Relaxed structures: amorphous Ca40Si38Al22 oxynitride with 33% N

A learned potential made each cell by melting and quenching, and DFT then relaxed it at 0 K.

A cell of the glass, with its volume free (Al10Ca17N18O37Si16), relaxed in r2SCAN+rVV10:
98
Lattice="10.8234 0 0 0 10.8234 0 0 0 10.8234" pbc="T T T"
O 10.803 0.394 0.161
Ca 9.409 2.293 0.272
Ca 4.729 7.069 0.325
Si 6.586 9.927 0.268
O 7.671 0.426 0.502
N 5.259 0.249 0.604
O 6.288 2.808 0.562
Si 0.112 5.888 0.649
N 3.235 9.069 0.609
N 1.211 7.187 0.739
Si 3.572 10.704 0.802
Ca 10.374 9.188 0.865
N 9.345 6.345 1.005
N 0.614 4.328 1.097
Si 6.454 1.342 1.228
O 6.788 8.858 1.463
O 5.348 5.44 1.908
Al 2.289 8.053 1.906
Ca 2.011 2.645 1.954
O 3.102 0.667 2.168
Ca 7.217 6.683 2.276
O 8.937 2.441 2.41
O 3.391 6.862 2.595
O 6.583 1.305 2.829
O 9.865 10.338 2.895
O 3.228 4.068 3.025
Si 4.151 5.409 2.992
N 1.516 9.117 3.242
Ca 10.442 4.452 3.329
Al 9.841 1.251 3.428
Al 2.83 10.41 3.553
N 0.575 2.186 3.732
Al 7.666 2.752 3.655
Ca 6.75 9.745 3.713
O 4.461 9.911 3.907
Si 0.01 9.531 4.042
O 6.057 3.296 4.186
O 6.39 7.662 4.18
O 8.506 4.177 4.394
Ca 4.903 1.363 4.495
O 9.792 8.29 4.51
N 4.632 5.611 4.645
O 1.087 5.823 4.649
Ca 3.929 7.879 4.628
O 8.555 1.478 4.709
O 2.699 0.79 4.858
Si 1.089 1.247 5.054
Ca 2.305 3.929 5.209
Si 5.291 4.209 5.302
N 0.223 10.637 5.294
Al 6.183 6.67 5.61
O 6.576 0.27 5.76
O 8.137 6.458 5.826
Si 9.244 7.666 5.966
Al 8.202 4.594 6.074
Si 1.23 6.441 6.142
Si 7.88 1.152 6.19
O 1.274 2.223 6.342
N 4.364 3.202 6.294
O 6.431 4.941 6.299
O 2.525 7.475 6.395
O 7.348 2.647 6.714
N 10.64 7.135 6.807
O 8.447 8.727 6.888
N 5.198 7.522 6.979
O 1.554 5.154 7.123
O 9.504 4.443 7.234
O 8.895 0.67 7.318
Ca 2.93 0.897 7.343
Al 5.723 2.751 7.499
Ca 10.449 9.733 7.494
Ca 5.81 10.044 7.65
Ca 10.361 2.395 7.65
Si 3.659 7.909 7.651
N 3.513 9.553 7.999
Al 10.347 5.758 8.069
O 5.093 1.277 8.181
Ca 3.612 4.934 8.187
O 0.905 0.42 8.421
Ca 7.134 7.428 8.432
O 5.626 3.824 8.928
O 9.044 6.499 9.07
N 3.176 7.031 9.14
O 1.011 8.625 9.417
O 6.622 9.275 9.64
Al 2.606 9.554 9.577
N 0.562 2.656 9.735
N 0.627 5.633 9.661
Si 1.618 7.125 9.846
Si 1.041 1.031 9.918
Ca 4.406 2.211 10.068
O 2.889 3.944 10.178
N 2.681 0.593 10.297
Si 1.262 4.06 10.309
O 8.418 4.15 10.251
Al 6.611 4.25 10.328
Si 8.445 5.833 10.453
N 6.766 6.096 10.497

A cell of the glass, with its volume free (Al9Ca18N19O37Si17), relaxed in r2SCAN+rVV10:
100
Lattice="10.8256 0 0 0 10.8256 0 0 0 10.8256" pbc="T T T"
O 4.914 4.431 0.029
O 4.859 9.604 0.043
Al 10.155 5.818 0.051
Si 4.717 6.055 0.126
Al 7.492 7.134 0.154
Si 1.974 6.551 0.272
O 8.105 8.756 0.411
N 2.443 10.778 0.47
Si 4.115 0.215 0.6
Al 4.473 2.9 0.864
Si 1.73 9.333 0.936
O 8.656 6.068 1.001
O 5.957 6.71 0.99
Ca 0.075 1.078 1.139
O 3.412 6.288 1.097
O 0.114 9.53 1.136
Ca 8.023 3.71 1.222
N 0.625 6.356 1.266
O 5.937 2.75 1.979
O 3.103 3.23 2.011
N 4.784 0.288 2.124
Ca 9.386 8.092 2.195
O 9.094 2.09 2.327
Ca 5.101 8.486 2.324
O 2.316 8.858 2.445
Si 5.771 1.342 2.987
Al 0.931 5.878 3.002
Si 1.868 2.996 3.082
O 0.715 4.134 3.055
N 1.319 1.427 3.195
N 7.219 0.422 3.36
Ca 4.635 4.423 3.408
Si 8.523 1.509 3.753
Ca 3.369 0.018 3.874
O 4.908 6.835 3.917
N 7.788 8.432 3.855
O 2.51 5.877 3.964
Al 1.444 8.554 3.955
N 0.145 7.213 4.139
Si 6.915 9.778 4.276
N 5.105 1.917 4.416
Si 0.438 0.876 4.531
O 5.303 9.667 4.5
O 2.624 3.332 4.606
N 9.634 0.599 4.682
O 1.004 10.112 4.701
Si 3.579 6.922 4.823
N 7.91 2.663 4.876
O 2.885 8.39 4.963
Ca 6.886 6.608 5.104
Si 6.251 2.8 5.359
N 5.801 4.434 5.358
Ca 9.517 9.094 5.443
Al 2.251 4.857 5.695
O 0.937 1.862 5.84
Si 10.795 6.67 5.833
Si 2.562 2.289 6.007
O 7.333 9.937 6.043
Ca 9.556 3.908 6.072
O 3.137 0.788 6.183
O 9.153 6.548 6.196
N 3.515 6.116 6.29
N 0.645 5.222 6.366
Al 4.592 4.695 6.673
O 0.525 7.955 6.707
Ca 5.121 10.796 6.67
Ca 8.262 1.124 6.768
Ca 1.771 9.811 6.82
O 6.194 2.074 6.911
N 3.049 3.497 7.078
O 6.148 7.783 7.178
Si 7.232 9.032 7.514
O 8.756 8.562 7.74
O 8.734 4.785 8.017
O 5.596 5.132 8.02
N 9.69 2.417 8.11
Ca 2.13 6.914 8.094
Al 8.874 6.604 8.16
O 0.318 10.768 8.243
O 3.444 9.579 8.274
Si 5.888 6.665 8.503
O 6.692 10.205 8.456
Ca 1.009 3.905 8.657
Ca 5.636 3.042 8.941
Si 10.431 1.192 9.04
Si 8.904 3.579 9.099
Ca 2.607 0.841 9.156
N 7.358 6.786 9.231
O 10.174 6.799 9.385
N 4.536 7.008 9.501
O 0.825 1.952 9.845
O 1.909 5.523 9.83
Al 3.804 8.712 9.758
Ca 10.071 9.089 9.75
O 7.605 3.047 9.905
O 9.404 0.495 10.116
O 9.915 4.146 10.306
N 4.508 1.574 10.43
N 2.126 8.177 10.518
Ca 7.152 10.699 10.651

A cell of the glass, with its volume free (Al10Ca17N18O37Si16), relaxed in r2SCAN+rVV10:
98
Lattice="10.9354 0 0 0 10.9354 0 0 0 10.9354" pbc="T T T"
O 0.167 4.79 0.034
Ca 5.637 2.725 0.129
Si 4.01 5.329 0.068
O 7.787 3.485 0.222
N 3.717 9.507 0.218
O 1.944 0.819 0.366
O 7.248 8.986 0.415
O 4.08 6.905 0.519
Si 2.885 8.139 0.748
Al 3.479 0.202 0.888
Ca 10.754 0.267 0.868
Si 8.961 2.746 1.06
O 4.119 4.331 1.356
N 4.776 1.114 1.722
Al 0.038 4.968 1.795
Ca 6.845 10.739 1.928
O 9.603 3.917 2.039
O 10.817 6.7 2.03
O 8.443 1.58 2.057
N 2.497 8.01 2.407
O 1.697 5.16 2.622
Al 3.329 4.405 2.94
Si 1.27 6.923 2.874
O 0.245 0.396 3.003
O 8.773 9.931 2.979
Si 4.537 1.499 3.338
O 3.503 2.788 3.635
Ca 4.722 7.551 3.626
O 6.284 9.129 3.719
Si 9.918 10.757 3.786
Ca 8.393 2.758 4.1
O 4.11 5.419 4.111
Ca 1.911 9.792 4.093
O 3.809 0.281 4.226
O 5.942 1.838 4.159
Al 7.943 8.829 4.151
O 10.271 4.34 4.489
N 1.013 7.286 4.488
N 8.989 7.377 4.504
O 10.625 9.573 4.658
O 9.057 0.738 4.875
Al 9.088 5.638 4.988
Si 10.515 7.961 5.061
Ca 5.426 3.912 5.425
O 0.392 2.018 5.49
Ca 2.519 1.686 5.551
N 7.715 4.553 5.629
Ca 5.734 10.8 5.609
Ca 2.515 6.15 5.74
Si 0.084 3.627 5.76
O 7.975 9.574 5.835
O 4.557 7.577 5.925
O 1.607 4.156 6.014
O 1.757 10.407 6.34
Si 8.7 0.043 6.393
N 9.796 5.84 6.721
O 4.149 2.496 6.843
N 10.717 8.229 6.755
N 9.904 3.236 7.111
Si 8.716 4.534 7.104
N 7.496 0.873 7.18
Al 10.891 1.66 7.23
Si 0.489 9.767 7.198
Ca 8.215 7.716 7.327
N 10.14 10.921 7.289
O 4.626 5.298 7.371
Si 4.842 6.975 7.383
Si 10.818 6.748 7.708
Ca 2.69 4.003 8.005
N 1.507 6.293 8.097
N 5.095 0.27 8.225
O 6.263 6.937 8.16
O 1.327 1.958 8.277
Si 4.804 1.967 8.25
O 3.905 7.813 8.448
Si 6.77 0.121 8.52
O 6.024 3.004 8.599
N 7.95 4.773 8.562
Al 6.138 4.883 8.56
N 1.134 9.392 8.734
O 7.396 9.416 8.741
Al 2.219 7.9 8.821
Ca 2.692 0.15 8.942
Ca 8.396 2.45 9.044
N 10.166 6.997 9.293
O 3.755 2.272 9.496
Al 10.923 8.539 9.933
Al 1.027 5.991 10
N 7.385 0.535 10.109
Ca 5.475 8.371 10.08
O 2.639 4.97 10.195
O 5.365 5.08 10.157
Si 8.036 9.888 10.268
Ca 1.373 2.771 10.433
Ca 8.789 5.553 10.503
O 9.665 9.677 10.48
N 1.595 7.652 10.644
O 10.075 2.183 10.925

A cell of the glass, with its volume free (Al9Ca18N19O39Si18), relaxed in r2SCAN+rVV10:
103
Lattice="10.9997 0 0 0 10.9997 0 0 0 10.9997" pbc="T T T"
O 10.731 8.955 0.068
O 8.051 8.979 0.206
Ca 6.098 6.319 0.341
Si 9.302 1.317 0.4
Ca 6.004 2.553 0.366
N 4.415 8.188 0.368
Ca 0.797 2.628 0.475
O 2.048 4.411 0.514
O 10.642 5.376 0.454
Al 3.741 4.164 0.663
Si 1.138 5.721 0.845
O 3.714 2.382 0.947
Ca 1.701 8.841 1.015
O 7.13 4.416 1.052
Ca 6.894 10.734 1.215
Al 9.477 9.209 1.321
O 9.385 0.014 1.435
O 9.669 2.565 1.417
N 3.504 10.595 1.725
Si 4.352 9.132 1.757
O 4.312 5.356 1.941
Si 3.224 1.201 2.034
O 1.597 1.487 2.306
O 5.871 9.185 2.424
O 6.423 1.615 2.481
N 1.455 6.1 2.481
Ca 7.982 3.528 2.837
Al 3.205 6.511 2.777
O 3.338 8.24 2.763
O 0.055 9.14 2.866
N 8.541 8.759 3.045
O 6.498 6.778 3.241
Ca 10.637 0.518 3.319
O 3.922 1.8 3.426
Al 5.472 5.343 3.429
Si 6.897 8.363 3.471
Si 5.557 2.099 3.821
Si 0.583 5.878 3.916
Si 9.992 8.384 3.948
N 5.921 3.754 4.02
O 0.178 4.193 4.06
N 10.06 6.627 4.051
O 4.057 6.117 4.302
Ca 2.093 9.405 4.397
Ca 2.085 2.546 4.49
O 9.566 2.033 4.871
O 6.38 9.051 4.866
O 1.216 0.424 5.109
Si 10.014 3.625 5.147
N 8.653 4.577 5.243
N 1.578 6.625 5.158
N 5.85 1.312 5.276
Si 9.215 6.159 5.515
Si 3.085 5.964 5.64
N 10.507 8.761 5.572
Al 6.595 10.703 5.626
O 2.814 4.339 5.676
N 8.424 10.657 5.853
O 8.139 7.327 5.988
O 3.299 9.204 6.125
Ca 6.756 3.321 6.21
Si 9.226 1.02 6.3
O 10.921 3.501 6.467
Al 0.48 7.444 6.462
Al 8.948 9.022 6.589
Si 1.241 0.787 6.736
N 2.291 2.08 6.837
Ca 5.266 8.309 6.811
O 3.839 6.494 6.936
N 10.27 6.092 7.001
Si 2.613 3.666 7.218
O 5.911 10.392 7.228
N 10.629 0.917 7.255
Ca 4.371 1.009 7.317
O 8.415 1.985 7.423
O 4.2 3.666 7.647
Si 0.029 4.664 7.636
Al 2.574 9.144 7.677
O 1.842 10.717 7.868
Ca 7.746 6.221 7.963
O 1.229 8.023 7.969
N 1.63 4.706 8.137
O 6.604 4.458 8.205
Al 9.941 2.166 8.485
N 8.9 8.922 8.463
Ca 7.118 0.319 8.832
O 10.025 3.95 8.762
O 3.818 8.798 8.844
Si 5.293 3.757 8.873
O 5.648 2.161 9.052
Ca 3.174 6.329 9.144
Ca 10.818 10.245 9.088
N 6.306 7.906 9.268
Ca 10.717 7.136 9.669
Si 7.932 8.257 9.723
O 8.49 6.669 10.021
Si 5.067 8.91 9.96
N 10.344 1.351 10.076
N 4.723 4.58 10.225
O 5.635 10.406 10.279
Ca 8.846 4.47 10.732
O 7.781 1.364 10.851
O 1.692 6.893 10.865

A cell of the glass, with its volume free (Al10Ca17N18O37Si16), relaxed in r2SCAN+rVV10:
98
Lattice="10.8981 0 0 0 10.8981 0 0 0 10.8981" pbc="T T T"
O 3.013 10.304 0.191
N 3.994 3.857 0.456
O 7.11 10.635 0.585
Al 2.982 5.288 0.874
Si 6.178 9.304 0.895
O 1.249 4.914 1.119
Al 1.767 0.334 1.162
Ca 3.148 8.19 1.17
Al 0.72 3.254 1.281
N 4.779 1.478 1.437
Ca 7.954 6.172 1.533
O 7.24 8.216 1.486
N 2.044 2.11 1.619
O 8.561 3.874 1.551
Si 3.667 2.753 1.703
O 0.239 10.455 1.808
N 4.996 9.486 2.027
N 3.609 6.155 2.347
Ca 8.57 10.061 2.284
Si 4.491 0.16 2.44
Ca 6.452 2.804 2.649
O 2.839 10.801 2.705
O 10.679 3.093 2.797
O 6.187 5.167 2.861
O 1.689 8.158 2.994
O 9.678 8.212 2.981
Al 0.303 9.142 2.958
Si 9.357 3.986 3.122
Si 4.569 5.138 3.267
N 4.103 3.416 3.422
N 9.728 5.597 3.358
Ca 1.39 5.944 3.42
Ca 5.91 7.777 3.515
Ca 1.139 1.473 3.834
N 5.298 0.768 3.9
Si 9.351 7.034 4.147
O 7.334 9.753 4.059
O 8.351 3.265 4.159
O 0.148 10.054 4.505
Ca 2.802 9.534 4.574
Al 4.142 1.959 4.749
O 4.735 6.055 4.748
O 7.803 7.029 4.681
Si 6.042 10.43 4.802
O 4.952 9.167 5.025
O 2.805 0.929 5.248
N 10.348 7.491 5.497
O 0.879 2.89 5.601
N 2.24 5.409 5.61
Ca 6.852 5.105 5.808
Si 10.845 9.125 5.86
Si 3.726 6.037 6.12
Ca 7.849 8.798 6.341
O 4.825 2.424 6.383
Ca 9.576 2.885 6.42
N 6.49 10.765 6.375
Si 1.532 4.139 6.462
O 1.46 9.182 6.49
O 3.412 7.502 6.892
Al 6.428 1.496 6.983
Al 10.342 6.347 6.992
O 9.84 9.725 6.961
N 7.388 3.091 7.122
N 4.776 5.199 7.15
Ca 1.781 1.314 7.216
O 0.088 4.707 7.159
Ca 4.702 9.532 7.316
Si 4.252 3.639 7.442
O 8.691 6.119 7.589
N 2.575 3.495 7.706
Al 1.92 7.964 7.702
O 6.236 8.012 7.802
O 10.588 1.844 8.101
O 0.471 7.11 8.203
O 3.409 0.19 8.531
Si 6.935 2.921 8.743
O 5.23 3.359 8.801
N 6.628 1.246 8.952
O 1.947 8.972 9.129
Ca 10.388 9.44 9.12
Al 8.298 5.588 9.189
Si 6.773 8.147 9.286
O 8.016 9.219 9.316
Ca 1.032 5.167 9.566
Ca 4.861 5.478 9.645
Si 2.37 10.459 9.61
Si 10.611 1.504 9.676
Al 7.685 0.076 9.828
N 7.779 3.895 9.825
O 7.085 6.653 9.903
N 1.05 0.515 10.025
O 9.353 0.493 10.027
Ca 4.482 1.657 10.098
O 5.618 8.766 10.304
O 2.914 6.366 10.362
O 9.558 5.482 10.494
N 10.509 2.918 10.69
Si 9.13 3.878 10.86

A cell of the glass, with its volume free (Al10Ca17N18O37Si16), relaxed in r2SCAN+rVV10:
98
Lattice="10.926 0 0 0 10.926 0 0 0 10.926" pbc="T T T"
Si 10.554 4.132 0.031
N 1.255 3.558 0.101
Ca 4.863 7.151 0.106
N 9.443 2.857 0.2
Al 6.318 1.313 0.309
Ca 0.192 1.155 0.395
O 4.812 0.703 0.812
O 6.679 8.058 0.933
Al 2.105 8.655 0.967
O 10.378 5.22 1.224
N 1.878 10.415 1.349
Si 8.434 2.957 1.559
O 7.591 4.363 1.593
O 7.445 1.641 1.699
O 3.773 8.308 1.881
Ca 5.392 4.126 2.028
Ca 1.544 4.792 2.056
N 1.472 7.298 2.151
O 8.718 8.882 2.327
Si 7.151 8.315 2.448
O 3.739 5.696 2.524
Ca 4.144 10.673 2.546
O 10.893 0.952 2.616
Si 3.084 7.124 2.773
Si 1.169 10.79 2.849
O 3.953 2.359 2.934
O 9.234 3.049 3.022
Ca 8.898 5.501 3.126
O 6.294 9.508 3.209
O 7.126 6.96 3.308
Al 10.707 2.35 3.714
Si 0.857 7.793 3.678
Al 9.647 9.013 3.847
N 0.582 9.48 3.784
O 2.236 0.687 3.862
N 1.297 3.349 3.861
Ca 7.841 1.186 4.047
Si 2.618 2.339 4.054
O 6.236 3.223 4.123
Si 4.976 2.228 4.343
N 10.328 7.25 4.319
O 2.444 7.306 4.408
N 5.51 0.656 4.544
O 4.288 9.088 4.725
Si 5.688 9.946 4.734
O 8.752 9.963 4.934
O 10.059 1.511 5.072
N 3.685 2.791 5.321
O 8.421 5.445 5.457
Ca 6.749 7.046 5.454
Al 3.687 7.823 5.786
Ca 2.405 4.766 5.948
Al 9.811 6.44 5.931
O 6.561 9.324 5.924
Ca 6.952 3.926 6.194
N 4.568 6.282 6.155
Ca 1.243 9.997 6.242
O 7.892 1.989 6.425
Si 9.443 1.516 6.568
Al 8.24 9.686 6.644
O 1.866 1.123 6.792
N 0.241 5.782 6.924
O 8.736 7.783 6.861
O 2.947 8.612 7.15
N 9.458 0.027 7.388
Ca 4.089 2.023 7.419
N 10.347 2.572 7.571
Si 5.041 5.853 7.732
Si 1.011 1.955 7.855
Al 10.905 4.309 7.899
O 6.675 6.455 7.93
N 5.265 4.201 8.026
N 1.742 3.517 8.193
O 0.481 9.107 8.198
O 5.135 0.33 8.338
Si 7.794 7.625 8.268
N 7.246 9.191 8.393
O 4.119 6.647 8.84
Al 3.361 8.241 8.809
Al 10.612 10.5 8.76
Ca 0.121 7.121 8.94
Si 5.976 10.1 9.07
O 1 0.914 9.164
Ca 8.392 1.522 9.244
O 10.272 4.844 9.488
O 8.695 7.158 9.527
O 4.691 9.162 9.637
Si 5.277 3.668 9.691
Si 2.318 3.425 9.777
N 3.803 2.788 9.941
N 6.619 2.741 10.112
Ca 3.393 0.367 10.215
O 2.3 8.1 10.243
O 9.789 10.693 10.265
O 6.88 10.829 10.283
Ca 7.779 5.003 10.362
O 5.388 4.997 10.732
Ca 8.369 9.151 10.83
